Relaxed structures: NaTa0.5Sb0.5O3/PbTiO3 on LaGaO3(001)

Each layer is strained to the substrate's lattice, and an alloy is one ordered cell. In a superlattice, the layers' middles were held while the interfaces relaxed.

Bulk NaTa0.5Sb0.5O3, strained in its (001) plane, started from a⁻a⁻c⁺ tilts (NaTa0.5Sb0.5O3), relaxed in r2SCAN:
{"group": "P2_1/c", "cell": {"a": 5.509, "b": 5.509, "c": 9.476, "beta": 125.54}, "sites": [["Na", "4e", 0.2447, 0.5236, 0.7498], ["O", "4e", 0.1801, 0.7176, 0.4633], ["O", "4e", 0.2453, 0.2176, 0.4627], ["O", "4e", 0.3223, 0.5129, 0.2495], ["Sb", "2c", 0, 0, 0.5], ["Ta", "2b", 0.5, 0, 0]]}

Bulk NaTa0.5Sb0.5O3, strained in its (001) plane, started from a⁻a⁻c⁻ tilts (NaTa0.5Sb0.5O3), relaxed in r2SCAN:
{"group": "P-1", "cell": {"a": 5.472, "b": 5.473, "c": 5.492, "alpha": 90.56, "beta": 119.67, "gamma": 119.55}, "sites": [["Na", "2i", 0.4958, 0.7459, 0.2498], ["O", "2i", 0.0486, 0.7364, 0.2371], ["O", "2i", 0.0741, 0.8233, 0.7499], ["O", "2i", 0.4997, 0.688, 0.7369], ["Sb", "1g", 0, 0.5, 0.5], ["Ta", "1a", 0, 0, 0]]}

A superlattice of the two layers (11 Na, 72 O, 13 Pb, 5 Sb, 6 Ta and 13 Ti atoms), relaxed in r2SCAN:
120
Lattice="5.509 0 0 0 5.509 0 -0.0026 -0.0014 47.0343" pbc="T T T"
Ta 5.502 5.447 0.046
Ti 2.71 2.674 0.085
O 4.014 1.292 0.152
O 4.246 4.026 0.173
Na 5.476 2.621 1.893
O 2.427 2.799 1.93
Na 2.766 5.363 1.889
O 0.363 0.085 1.953
O 3.931 1.173 3.584
O 4.326 3.936 3.577
Ta 2.754 2.748 3.86
Sb 5.499 5.506 3.875
O 1.181 1.559 4.145
O 1.559 4.312 4.132
Na 2.723 0.13 5.785
O 3.157 2.684 5.795
Na 0.025 2.885 5.787
O 5.101 5.429 5.788
O 1.196 1.556 7.423
O 1.559 4.31 7.428
Ta -0.001 0 7.711
Sb 2.754 2.755 7.711
O 3.948 1.199 7.994
O 4.311 3.953 7.998
O 0.4 0.071 9.642
Na 5.48 2.625 9.64
O 2.352 2.825 9.635
Na 2.781 5.379 9.637
O 3.951 1.199 11.278
O 4.313 3.953 11.283
Sb 5.508 0 11.566
Ta 2.753 2.755 11.566
O 1.193 1.556 11.849
O 1.556 4.31 11.854
Na 2.725 0.13 13.495
O 3.154 2.684 13.497
Na 0.026 2.884 13.492
O 5.106 5.438 13.49
O 1.187 1.558 15.128
O 1.563 4.315 15.159
Ta 5.499 0.002 15.416
Sb 2.753 2.75 15.415
O 3.932 1.182 15.68
O 4.319 3.94 15.703
O 2.382 2.783 17.333
Na 2.757 5.385 17.33
O 0.35 0.1 17.351
Na 5.497 2.639 17.351
O 4.314 3.944 19.03
O 3.915 1.168 19.061
Sb -0.001 0.003 19.278
Ta 2.742 2.757 19.277
O 1.571 4.334 19.429
O 1.148 1.593 19.535
O 2.982 2.745 21.226
O 5.275 5.408 21.227
Pb 2.785 0.081 21.42
Na 0.023 2.866 21.41
O 1.293 1.403 23.082
Ti 0.039 0.087 23.213
Ti 2.807 2.849 23.211
O 1.387 4.129 23.153
O 4.027 1.268 23.292
O 4.148 4.064 23.317
Pb 2.87 0.157 25.22
O 2.634 2.67 25.196
Pb 0.111 2.916 25.17
O 0.038 5.469 25.184
O 4.117 1.348 27.148
O 4.077 4.129 27.141
Ti 0.056 0.075 27.178
O 1.398 1.302 27.23
Ti 2.792 2.83 27.174
O 1.287 4.032 27.199
Pb 2.829 0.096 29.163
O 2.749 2.717 29.161
Pb 0.06 2.85 29.157
O 5.452 5.461 29.161
Ti 5.506 -0.001 31.139
O 4.015 1.263 31.141
O 1.261 1.491 31.137
Ti 2.752 2.754 31.139
O 4.243 4.017 31.141
O 1.489 4.245 31.137
O 0 -0.001 33.126
Pb 2.752 -0.001 33.126
O 2.749 2.754 33.126
Pb 5.506 2.754 33.126
Ti 5.506 -0.001 35.113
O 1.489 1.262 35.115
O 4.243 1.491 35.111
Ti 2.752 2.754 35.113
O 1.261 4.017 35.115
O 4.015 4.245 35.111
Pb 2.752 -0.001 37.1
O 5.503 -0.001 37.1
O 2.755 2.754 37.1
Pb 5.506 2.754 37.1
O 4.066 1.352 39.109
O 1.272 1.517 39.053
Ti 2.742 2.679 39.097
O 4.202 4.108 39.106
O 1.476 4.277 39.051
Ti 0.003 5.437 39.063
O 0.076 0.078 41.069
Pb 0 2.586 41.055
O 2.682 2.842 41.056
Pb 2.733 5.325 41.055
O 4.182 1.467 42.981
O 4.095 4.222 42.972
Ti 5.49 5.425 43.013
O 1.372 1.429 43.123
Ti 2.759 2.662 43.097
O 1.378 4.191 43.119
Pb 5.487 2.628 44.992
O 2.904 2.837 45.016
Pb 2.73 5.352 44.997
O 5.367 0.055 45.053
O 1.252 1.537 46.848
O 1.526 4.277 46.865
